Relaxed crystal structures

SrGa4O7 (C2/c), relaxed in r2SCANh:
{"group": "C2/c", "cell": {"a": 13.456, "b": 9.2, "c": 5.7, "beta": 105.87}, "sites": [["Sr", "4e", 0, 0.1868, 0.25], ["Ga", "8f", 0.1195, 0.4397, 0.7591], ["Ga", "8f", 0.1682, 0.088, 0.7971], ["O", "4e", 0, 0.4656, 0.25], ["O", "8f", 0.1163, 0.0454, 0.0529], ["O", "8f", 0.1206, 0.2577, 0.6477], ["O", "8f", 0.189, 0.4383, 0.094]]}
